Relaxed surfaces of MnHfB2O6 (R-3)

Miller indices refer to the conventional cell with roughly a = 4.8 Å, c = 15.4 Å. A slab's termination, or an adsorbate's site, needn't be the most stable one. Unless it was free, the lattice is the bulk crystal's, which may come from another functional.

A (01-12) slab with H2O added as an adsorbate (8 B, 2 H, 4 Hf, 4 Mn and 25 O atoms), relaxed in r2SCAN+U with the first 12 atoms held:
43
Lattice="5.8396 0 0 0 9.6381 0 0 0 22.3088" pbc="T T F"
O 4.925 3.648 6.502
O 4.926 8.467 6.502
B 4.865 0.124 6.866
B 4.865 4.943 6.866
O 0.143 0.949 7.084
O 0.142 5.768 7.084
O 3.674 0.749 7.237
O 3.673 5.569 7.237
Hf 4.766 2.379 8.016
Hf 4.765 7.198 8.015
Mn 1.839 0.073 8.1
Mn 1.839 4.892 8.101
O 2.862 3.015 8.668
O 2.86 7.824 8.676
O 5.747 3.938 9.028
O 5.778 8.759 9.004
O 5.282 1.32 9.836
B 2.322 2.459 9.817
B 2.32 7.258 9.825
O 5.262 6.146 9.857
O 2.315 1.085 9.959
B 5.254 4.78 9.994
O 2.316 5.889 9.972
B 5.246 9.582 9.954
O 1.82 3.274 10.791
O 1.82 8.085 10.797
O 4.712 4.197 11.141
O 4.645 9.02 11.064
Hf 2.804 0.001 11.748
Mn 5.75 2.339 11.679
Hf 2.821 4.83 11.799
Mn 5.748 7.209 11.846
O 3.937 1.595 12.598
O 3.933 6.431 12.582
O 1.617 1.427 12.741
O 1.646 6.248 12.78
B 2.747 2.241 12.955
B 2.765 7.065 12.97
O 2.699 3.537 13.306
O 2.726 8.377 13.326
O 0.035 8.468 13.674
H 5.347 9.256 13.842
H 0.96 8.661 13.911

A (01-12) slab with NH3 added as an adsorbate (8 B, 3 H, 4 Hf, 4 Mn, 1 N and 24 O atoms), relaxed in r2SCAN+U with the first 12 atoms held:
44
Lattice="5.8396 0 0 0 9.6381 0 0 0 22.3088" pbc="T T F"
O 4.925 3.648 6.502
O 4.926 8.467 6.502
B 4.865 0.124 6.866
B 4.865 4.943 6.866
O 0.143 0.949 7.084
O 0.142 5.768 7.084
O 3.674 0.749 7.237
O 3.673 5.569 7.237
Hf 4.766 2.379 8.016
Hf 4.765 7.198 8.015
Mn 1.839 0.073 8.1
Mn 1.839 4.892 8.101
O 2.875 3.015 8.676
O 2.869 7.852 8.667
O 5.773 3.924 9.022
O 5.739 8.744 9.036
B 2.334 2.454 9.831
O 5.262 6.125 9.84
B 2.32 7.303 9.819
O 5.259 1.31 9.851
O 2.303 5.925 9.947
O 2.311 1.085 9.975
B 5.261 4.752 9.984
B 5.245 9.577 10.002
O 1.843 3.292 10.796
O 1.819 8.121 10.787
O 4.717 4.197 11.13
O 4.711 9.021 11.16
Mn 5.752 2.336 11.682
Mn 5.749 7.128 11.696
Hf 2.812 4.901 11.754
Hf 2.815 9.634 11.828
O 3.92 1.666 12.581
O 3.939 6.427 12.614
O 1.581 6.247 12.732
O 1.615 1.48 12.755
B 2.736 2.308 12.938
O 2.691 3.611 13.321
B 2.751 6.992 13.257
O 2.676 8.388 13.338
H 2.844 5.392 14.826
N 2.848 6.412 14.853
H 3.701 6.737 15.294
H 2.054 6.737 15.392

A (01-12) slab with NH3 added as an adsorbate (8 B, 3 H, 4 Hf, 4 Mn, 1 N and 24 O atoms), relaxed in r2SCAN+U with the first 12 atoms held:
44
Lattice="5.8396 0 0 0 9.6381 0 0 0 22.3088" pbc="T T F"
O 4.925 3.648 6.502
O 4.926 8.467 6.502
B 4.865 0.124 6.866
B 4.865 4.943 6.866
O 0.143 0.949 7.084
O 0.142 5.768 7.084
O 3.674 0.749 7.237
O 3.673 5.569 7.237
Hf 4.766 2.379 8.016
Hf 4.765 7.198 8.015
Mn 1.839 0.073 8.1
Mn 1.839 4.892 8.101
O 2.862 3.013 8.669
O 2.858 7.819 8.679
O 5.752 3.941 9.028
O 5.779 8.76 9.002
O 5.286 1.323 9.828
B 2.323 2.45 9.816
B 2.32 7.254 9.829
O 5.263 6.15 9.856
B 5.247 9.585 9.949
O 2.319 1.077 9.958
B 5.256 4.786 9.992
O 2.317 5.884 9.98
O 1.821 3.263 10.793
O 1.821 8.081 10.803
O 4.711 4.193 11.136
O 4.647 9.031 11.061
Mn 5.736 2.341 11.667
Hf 2.824 4.819 11.797
Hf 2.808 9.631 11.756
Mn 5.774 7.251 11.877
O 3.905 1.617 12.574
O 3.962 6.394 12.607
O 1.589 1.41 12.745
O 1.669 6.244 12.792
B 2.712 2.241 12.947
B 2.796 7.051 12.972
O 2.651 3.533 13.313
O 2.784 8.363 13.319
N 5.777 8.504 13.772
H 0.366 9.425 13.762
H 4.808 8.612 14.065
H 0.431 7.972 14.479

A (01-12) slab (8 B, 4 Hf, 4 Mn and 24 O atoms), relaxed in r2SCAN+U with the first 12 atoms held:
40
Lattice="5.8396 0 0 0 9.6381 0 0 0 22.3088" pbc="T T F"
O 4.925 3.648 6.502
O 4.926 8.467 6.502
B 4.865 0.124 6.866
B 4.865 4.943 6.866
O 0.143 0.949 7.084
O 0.142 5.768 7.084
O 3.674 0.749 7.237
O 3.673 5.569 7.237
Hf 4.766 2.379 8.016
Hf 4.765 7.198 8.015
Mn 1.839 0.073 8.1
Mn 1.839 4.892 8.101
O 2.864 3.018 8.658
O 2.863 7.837 8.658
O 5.741 3.933 9.032
O 5.742 8.751 9.032
B 2.321 2.463 9.811
B 2.319 7.283 9.811
O 5.259 1.317 9.85
O 5.254 6.136 9.85
O 2.308 1.092 9.956
B 5.244 4.765 9.996
O 2.302 5.912 9.956
B 5.245 9.584 9.996
O 1.825 3.296 10.775
O 1.823 8.116 10.775
O 4.702 4.209 11.15
O 4.701 9.028 11.148
Mn 5.725 2.333 11.711
Mn 5.723 7.15 11.713
Hf 2.801 0.03 11.791
Hf 2.8 4.849 11.791
O 3.891 1.659 12.571
O 3.89 6.479 12.569
O 1.584 1.461 12.723
O 1.582 6.28 12.723
B 2.699 2.285 12.94
B 2.698 7.105 12.941
O 2.64 3.581 13.304
O 2.64 8.4 13.305
